Relaxed crystal structures

RbBa(CO3)F (P-6m2), relaxed in r2SCAN:
{"group": "P-6m2", "cell": {"a": 5.526, "c": 5.051}, "sites": [["Rb", "1a", 0, 0, 0], ["Ba", "1d", "1/3", "2/3", 0.5], ["C", "1f", "2/3", "1/3", 0.5], ["O", "3k", 0.8017, 0.1983, 0.5], ["F", "1c", "1/3", "2/3", 0]]}

RbBa(CO3)F (Imm2), relaxed in r2SCAN:
{"group": "Imm2", "cell": {"a": 5.511, "b": 9.91, "c": 9.587}, "sites": [["Rb", "2a", 0, 0, 0], ["Rb", "2b", 0, 0.5, 0.0436], ["Ba", "4d", 0, 0.2426, 0.3666], ["C", "4d", 0, 0.2812, 0.6982], ["O", "4d", 0, 0.2704, 0.833], ["O", "8e", 0.2032, 0.2859, 0.6316], ["F", "2a", 0, 0, 0.4505], ["F", "2b", 0, 0.5, 0.339]]}

CsBa(CO3)F (P-6m2), relaxed in r2SCAN:
{"group": "P-6m2", "cell": {"a": 5.579, "c": 5.145}, "sites": [["Cs", "1a", 0, 0, 0], ["Ba", "1d", "1/3", "2/3", 0.5], ["C", "1f", "2/3", "1/3", 0.5], ["O", "3k", 0.8003, 0.1997, 0.5], ["F", "1c", "1/3", "2/3", 0]]}

RbSn(CO3)F (Cm), relaxed in r2SCAN:
{"group": "Cm", "cell": {"a": 10.684, "b": 5.182, "c": 4.539, "beta": 93.51}, "sites": [["Rb", "2a", 0, 0, 0], ["Sn", "2a", 0.303, 0, 0.5254], ["C", "2a", 0.7001, 0, 0.5029], ["O", "2a", 0.8169, 0, 0.4517], ["O", "4b", 0.1427, 0.2825, 0.5305], ["F", "2a", 0.2593, 0, 0.0675]]}

CsSn(CO3)F (Cm), relaxed in r2SCAN:
{"group": "Cm", "cell": {"a": 10.011, "b": 5.13, "c": 5.321, "beta": 92.45}, "sites": [["Cs", "2a", 0, 0, 0], ["Sn", "2a", 0.3105, 0, 0.5225], ["C", "2a", 0.6974, 0, 0.4744], ["O", "2a", 0.825, 0, 0.4581], ["O", "4b", 0.1347, 0.2805, 0.4846], ["F", "2a", 0.3155, 0, 0.1414]]}

RbSb(CO3)F2 (P1), relaxed in r2SCAN:
{"group": "P1", "cell": {"a": 6.406, "b": 5.089, "c": 4.743, "alpha": 84.68, "beta": 85.74, "gamma": 105.75}, "sites": [["Rb", "1a", 0.41, 0.705, 0], ["Sb", "1a", -0.0392, -0.0017, 0.4139], ["C", "1a", 0.7508, 0.367, 0.466], ["O", "1a", -0.0403, 0.4212, 0.3674], ["O", "1a", 0.653, 0.1081, 0.5214], ["O", "1a", 0.6641, 0.5561, 0.4999], ["F", "1a", -0.1573, -0.0447, 0.0497], ["F", "1a", 0.241, 0.1414, 0.1403]]}

RbSb(CO3)F2 (P1), relaxed in r2SCAN:
{"group": "P1", "cell": {"a": 6.972, "b": 5.09, "c": 5.042, "alpha": 61.24, "beta": 91.71, "gamma": 109.52}, "sites": [["Rb", "1a", 0.41, 0.705, 0], ["Sb", "1a", -0.0638, -0.1791, 0.3437], ["C", "1a", 0.7485, 0.1797, 0.3595], ["O", "1a", -0.0543, 0.2878, 0.2565], ["O", "1a", 0.6665, 0.3456, 0.3998], ["O", "1a", 0.6474, 0.8867, 0.4223], ["F", "1a", -0.1343, -0.0571, -0.0629], ["F", "1a", 0.2276, 0.0788, 0.0949]]}

CsSb(CO3)F2 (P1), relaxed in r2SCAN:
{"group": "P1", "cell": {"a": 7.521, "b": 5.064, "c": 4.815, "alpha": 60.84, "beta": 89.14, "gamma": 106.89}, "sites": [["Cs", "1a", 0.41, 0.705, 0], ["Sb", "1a", -0.0394, -0.2133, 0.4342], ["C", "1a", 0.7974, 0.2072, 0.3326], ["O", "1a", -0.0196, 0.2596, 0.3209], ["O", "1a", 0.7242, 0.4007, 0.33], ["O", "1a", 0.7029, 0.9353, 0.3583], ["F", "1a", 0.0227, -0.0335, -0.0273], ["F", "1a", 0.2509, -0.0329, 0.3716]]}

CsSb(CO3)F2 (P1), relaxed in PBE0:
{"group": "P1", "cell": {"a": 7.557, "b": 5.123, "c": 4.864, "alpha": 62.66, "beta": 90.14, "gamma": 106.68}, "sites": [["Cs", "1a", 0.41, 0.705, 0], ["Sb", "1a", -0.0408, -0.1914, 0.4219], ["C", "1a", 0.7914, 0.2094, 0.3409], ["O", "1a", -0.0268, 0.2627, 0.3176], ["O", "1a", 0.7195, 0.3988, 0.3411], ["O", "1a", 0.6986, 0.94, 0.3727], ["F", "1a", -0.001, -0.0419, -0.0233], ["F", "1a", 0.2461, -0.0141, 0.3507]]}

CsSb(CO3)F2 (P21), relaxed in r2SCAN:
{"group": "P2_1", "cell": {"a": 5.081, "b": 14.042, "c": 4.838, "beta": 118.86}, "sites": [["Cs", "2a", 0.2798, 0.205, 0.1507], ["Sb", "2a", 0.94, -0.0196, 0.4465], ["C", "2a", 0.4267, -0.1012, 0.2941], ["O", "2a", 0.4821, -0.0092, 0.3434], ["O", "2a", 0.1909, -0.1378, 0.2666], ["O", "2a", 0.6418, -0.149, 0.2882], ["F", "2a", 0.7987, 0.0116, 0.0082], ["F", "2a", 0.9294, 0.1266, 0.4772]]}

CsSb(CO3)F2 (P-1), relaxed in r2SCAN:
{"group": "P-1", "cell": {"a": 14.566, "b": 5.098, "c": 4.979, "alpha": 60.34, "beta": 94.7, "gamma": 107.71}, "sites": [["Cs", "1a", 0, 0, 0], ["Cs", "1d", 0.5, 0, 0], ["Sb", "2i", 0.2735, 0.0687, 0.4484], ["C", "2i", 0.1855, 0.4659, 0.3916], ["O", "2i", 0.2795, 0.5369, 0.3468], ["O", "2i", 0.1466, 0.6475, 0.406], ["O", "2i", 0.1368, 0.1895, 0.4278], ["F", "2i", 0.2694, 0.2253, 0.0078], ["F", "2i", 0.4201, 0.27, 0.3331]]}
